Relaxed crystal structures

LaNiSiN (P4/nmm), relaxed in r2SCAN:
{"group": "P4/nmm", "origin": 2, "cell": {"a": 3.824, "c": 8.338}, "sites": [["La", "2c", 0.25, 0.25, 0.3392], ["Ni", "2a", 0.75, 0.25, 0], ["Si", "2c", 0.25, 0.25, 0.8506], ["N", "2c", 0.25, 0.25, 0.6382]]}

LaHfN2 (P4/nmm), relaxed in r2SCAN:
{"group": "P4/nmm", "origin": 2, "cell": {"a": 3.94, "c": 8.435}, "sites": [["La", "2c", 0.25, 0.25, 0.8678], ["Hf", "2c", 0.25, 0.25, 0.4031], ["N", "2b", 0.75, 0.25, 0.5], ["N", "2c", 0.25, 0.25, 0.1605]]}

LaPtBN (P4/nmm), relaxed in r2SCAN:
{"group": "P4/nmm", "origin": 2, "cell": {"a": 3.838, "c": 7.86}, "sites": [["La", "2c", 0.25, 0.25, 0.334], ["Pt", "2a", 0.75, 0.25, 0], ["B", "2c", 0.25, 0.25, 0.8374], ["N", "2c", 0.25, 0.25, 0.6544]]}

LaOsIrSi2 (P4/nmm), relaxed in r2SCAN:
{"group": "P4/nmm", "origin": 2, "cell": {"a": 4.176, "c": 10.203}, "sites": [["La", "2c", 0.25, 0.25, 0.7454], ["Ir", "2a", 0.75, 0.25, 0], ["Os", "2b", 0.75, 0.25, 0.5], ["Si", "2c", 0.25, 0.25, 0.1208], ["Si", "2c", 0.25, 0.25, 0.387]]}

LaHf3N4 (P4/nmm), no spin, relaxed in r2SCAN:
{"group": "P4/nmm", "origin": 2, "cell": {"a": 4.358, "c": 12.366}, "sites": [["La", "2c", 0.25, 0.25, 0.9183], ["Hf", "2b", 0.75, 0.25, 0.5], ["Hf", "2c", 0.25, 0.25, 0.2675], ["Hf", "2c", 0.25, 0.25, 0.6752], ["N", "2c", 0.25, 0.25, 0.4983], ["N", "4f", 0.75, 0.25, 0.3143], ["N", "2c", 0.25, 0.25, 0.1026]]}

LaIr2B2 (P4/nmm), relaxed in r2SCAN:
{"group": "P4/nmm", "origin": 2, "cell": {"a": 3.905, "c": 10.232}, "sites": [["La", "2c", 0.25, 0.25, 0.7413], ["Ir", "2a", 0.75, 0.25, 0], ["Ir", "2c", 0.25, 0.25, 0.4115], ["B", "2b", 0.75, 0.25, 0.5], ["B", "2c", 0.25, 0.25, 0.084]]}

LuIr2B2 (P4/nmm), no spin, relaxed in r2SCAN:
{"group": "P4/nmm", "origin": 2, "cell": {"a": 3.879, "c": 8.662}, "sites": [["Lu", "2c", 0.25, 0.25, 0.7405], ["Ir", "2a", 0.75, 0.25, 0], ["Ir", "2c", 0.25, 0.25, 0.3821], ["B", "2b", 0.75, 0.25, 0.5], ["B", "2c", 0.25, 0.25, 0.1212]]}

LaOs2Si2 (I4/mmm), no spin, relaxed in r2SCAN:
{"group": "I4/mmm", "cell": {"a": 4.234, "c": 10.019}, "sites": [["La", "2a", 0, 0, 0], ["Os", "4d", 0, 0.5, 0.25], ["Si", "4e", 0, 0, 0.3612]]}

LaYOs4Si4 (P4/nmm), relaxed in r2SCAN:
{"group": "P4/nmm", "origin": 2, "cell": {"a": 4.2, "c": 19.639}, "sites": [["La", "2c", 0.25, 0.25, 0.1286], ["Y", "2c", 0.25, 0.25, 0.6214], ["Os", "2a", 0.75, 0.25, 0], ["Os", "2b", 0.75, 0.25, 0.5], ["Os", "4f", 0.75, 0.25, 0.2571], ["Si", "2c", 0.25, 0.25, 0.3146], ["Si", "2c", 0.25, 0.25, 0.4422], ["Si", "2c", 0.25, 0.25, 0.801], ["Si", "2c", 0.25, 0.25, 0.9422]]}
